Relaxed surfaces of BaZnLi4 (P-6m2)

Miller indices refer to the conventional cell with roughly a = 6.1 Å, c = 4.6 Å. A slab's termination, or an adsorbate's site, needn't be the most stable one. Unless it was free, the lattice is the bulk crystal's, which may come from another functional.

A (10-10) slab with N added as an adsorbate (4 Ba, 16 Li, 1 N and 4 Zn atoms), relaxed in RPBE with the first 14 atoms held:
25
Lattice="4.7811 6.2275 0 -4.7811 6.2275 0 0 0 24.7886" pbc="T T F"
Li 0 3.114 6.639
Li 0 9.341 6.639
Li -2.391 4.759 7.623
Li 2.391 4.759 7.623
Li -2.391 7.696 7.623
Li 2.391 7.696 7.623
Zn 0 0 8.465
Zn 0 6.227 8.465
Ba 0 3.114 10.245
Li -2.391 6.227 10.157
Li 2.391 6.227 10.157
Ba 0 9.341 10.245
Li 0 0 12.043
Li 0 6.227 12.043
Li 2.39 4.615 12.967
Li 2.39 8.014 13.091
Li -2.389 4.915 13.158
Li -2.39 7.527 13.508
Zn 0.041 3.233 13.701
Zn -0.041 9.464 13.703
N -2.389 5.956 14.857
Li -2.385 3.976 15.359
Li 2.385 3.392 15.49
Ba 0.157 0.206 15.694
Ba -0.157 6.441 15.699

A (10-10) slab with N added as an adsorbate (4 Ba, 16 Li, 1 N and 4 Zn atoms), relaxed in RPBE with the first 14 atoms held:
25
Lattice="4.7811 6.2275 0 -4.7811 6.2275 0 0 0 24.7886" pbc="T T F"
Li 0 3.114 6.639
Li 0 9.341 6.639
Li -2.391 4.759 7.623
Li 2.391 4.759 7.623
Li -2.391 7.696 7.623
Li 2.391 7.696 7.623
Zn 0 0 8.465
Zn 0 6.227 8.465
Ba 0 3.114 10.245
Li -2.391 6.227 10.157
Li 2.391 6.227 10.157
Ba 0 9.341 10.245
Li 0 0 12.043
Li 0 6.227 12.043
Li -2.391 4.435 13.098
Li -2.391 8.02 13.098
Li 2.391 4.961 13.256
Li 2.391 7.494 13.256
Zn 0 3.114 13.713
Zn 0 9.341 13.713
N 2.391 6.227 14.927
Li 2.391 3.95 15.439
Li 2.391 8.505 15.439
Ba 0.011 6.227 15.604
Ba 4.77 6.227 15.604

A (10-10) slab (4 Ba, 16 Li and 4 Zn atoms), relaxed in RPBE with the first 14 atoms held:
24
Lattice="4.7811 6.2275 0 -4.7811 6.2275 0 0 0 24.7886" pbc="T T F"
Li 0 3.114 6.639
Li 0 9.341 6.639
Li -2.391 4.759 7.623
Li 2.391 4.759 7.623
Li -2.391 7.696 7.623
Li 2.391 7.696 7.623
Zn 0 0 8.465
Zn 0 6.227 8.465
Ba 0 3.114 10.245
Li -2.391 6.227 10.157
Li 2.391 6.227 10.157
Ba 0 9.341 10.245
Li 0 0 12.043
Li 0 6.227 12.043
Li -2.391 4.633 13.024
Li 2.391 4.632 13.026
Li -2.391 7.822 13.024
Li 2.391 7.823 13.026
Zn 0 3.114 13.806
Zn 0 9.341 13.806
Li -2.391 3.113 15.48
Li 2.391 3.114 15.48
Ba 0.003 6.227 15.611
Ba 4.778 6.227 15.611
